Relaxed surfaces of Rb3BSe3 (P63/m)

Miller indices refer to the conventional cell with roughly a = 9.5 Å, c = 6.9 Å. A slab's termination, or an adsorbate's site, needn't be the most stable one. Unless it was free, the lattice is the bulk crystal's, which may come from another functional.

A (0001) slab (4 B, 12 Rb and 12 Se atoms), relaxed in r2SCAN:
28
Lattice="9.3582 0 0 -4.6791 8.1045 0 0 0 26.2472" pbc="T T F"
Se -0.884 3.627 7.95
B 0 5.403 7.943
Se 1.98 5.525 7.95
Se -1.096 7.057 7.95
Rb 6.437 0.76 8.01
Rb 2.119 2.15 8.01
Rb 5.481 5.195 8.01
Se 5.879 1.128 11.398
Se 2.716 2.449 11.398
B 4.679 2.701 11.389
Rb -0.78 3.135 11.395
Se 5.442 4.528 11.398
Rb 2.354 5.861 11.395
Rb -1.574 7.213 11.395
Se -0.763 3.577 14.849
Se 1.963 5.656 14.849
Se -1.2 6.977 14.849
Rb 6.253 0.892 14.852
Rb 2.325 2.243 14.852
Rb 5.459 4.969 14.852
B 0 5.403 14.858
Rb -0.802 2.91 18.237
Rb 2.56 5.955 18.237
Rb -1.758 7.344 18.237
Se 5.775 1.048 18.297
Se 2.699 2.579 18.297
B 4.679 2.701 18.304
Se 5.563 4.478 18.297

A (11-22) slab (8 B, 24 Rb and 24 Se atoms), relaxed in r2SCAN with the first 24 atoms held:
56
Lattice="11.6259 0 0 0 16.2089 0 0 0 28.8661" pbc="T T F"
Rb 8.458 8.986 12.09
Se 2.302 1.116 12.343
Se 1.979 4.519 12.581
Rb 7.784 13.11 12.587
B 1.35 2.701 13.045
B 7.163 5.403 13.045
Se 6.533 3.586 13.509
Rb 0.729 11.203 13.503
Se 6.211 6.989 13.747
Rb 0.054 15.328 14
Se 11.394 2.47 14.211
Rb 11.126 5.887 14.408
Rb 5.246 10.322 14.458
Se 4.978 13.739 14.655
Rb 4.692 0.881 14.866
Se 10.161 9.22 15.119
Rb 4.017 5.005 15.363
Se 9.839 12.623 15.357
B 9.209 10.806 15.821
B 3.396 13.507 15.821
Rb 8.588 3.099 16.279
Se 2.767 11.69 16.285
Se 2.444 15.093 16.523
Rb 7.914 7.223 16.776
Se 10.827 14.248 8.072
Rb 7.748 12.77 8.371
Rb 1.316 11.712 8.513
Se 4.404 13.036 9.056
Rb 0.549 0.67 9.405
B 10.377 13.927 9.963
B 4.586 11.472 10.229
Se 6.325 10.609 10.474
Se 10.448 12.113 10.727
Rb 4.527 3.217 10.985
Rb 4.553 7.771 10.959
Se 9.722 15.435 11.083
Se 3.054 10.716 11.234
Rb 9.152 2.435 11.761
Se 8.612 5.668 11.76
Rb 3.065 14.039 11.87
Rb 1.681 2.17 16.996
Se 7.76 10.541 17.106
Rb 7.22 13.774 17.105
Se 1.692 5.493 17.632
Se 6.65 0.774 17.783
Rb 0.193 8.438 17.907
Rb 0.219 12.991 17.881
Se 5.924 4.095 18.139
Se 10.046 5.6 18.392
B 0.16 4.737 18.637
B 5.995 2.282 18.903
Rb 4.197 15.539 19.461
Se 0.342 3.173 19.81
Rb 3.43 4.497 20.353
Rb 8.624 3.439 20.495
Se 5.545 1.961 20.794

A (10-12) slab (8 B, 24 Rb and 24 Se atoms), relaxed in r2SCAN with the first 26 atoms held:
56
Lattice="9.3582 0 0 0 17.6157 0 0 0 30.0313" pbc="T T F"
Rb 8.587 7.579 12.215
B 4.679 7.213 12.371
Se 2.714 7 12.462
Rb 6.977 15.576 12.56
Se 5.862 5.754 12.992
Rb 1.61 14.346 13.084
Rb 3.07 3.916 13.774
Se 8.175 12.508 13.866
Rb 7.06 2.687 14.297
Se 1.965 11.262 14.396
B 0 11.049 14.487
Rb 5.451 10.684 14.642
Se 0.782 1.428 14.833
Se 8.576 9.377 15.198
Rb 3.908 0.121 15.389
B 0 17.371 15.545
Se 7.393 17.158 15.635
Rb 2.298 8.118 15.734
Se 1.183 15.912 16.166
Rb 6.289 6.889 16.257
Rb 7.749 14.075 16.948
Se 3.496 5.051 17.039
Rb 2.381 12.845 17.471
Se 6.644 3.805 17.57
B 4.679 3.592 17.66
Rb 0.772 3.226 17.816
Rb 6.88 17.36 8.255
Se 0.487 16.13 8.725
Rb 3.538 14.921 9.182
Se 7.046 14.248 9.323
B 9.034 14.443 9.305
Se 0.87 12.954 9.88
Rb 5.579 4.418 10.011
Se 3.311 2.239 10.611
Rb 7.472 11.378 10.711
Se 6.533 1.272 11.213
Rb 2.484 10.227 11.19
B 4.572 0.914 11.293
Rb 0.689 0.507 11.465
Se 5.495 8.811 11.551
Se 3.902 16.821 12.063
Se 5.456 11.599 17.969
Se 3.863 1.994 18.48
Rb 8.669 10.298 18.566
B 4.786 9.891 18.738
Rb 6.874 0.578 18.842
Se 2.825 9.533 18.818
Rb 1.886 17.043 19.32
Se 6.048 8.565 19.42
Rb 3.779 6.387 20.02
Se 8.488 15.467 20.152
B 0.324 13.978 20.726
Se 2.312 14.173 20.708
Rb 5.821 13.499 20.849
Se 8.871 12.291 21.306
Rb 2.478 11.061 21.776
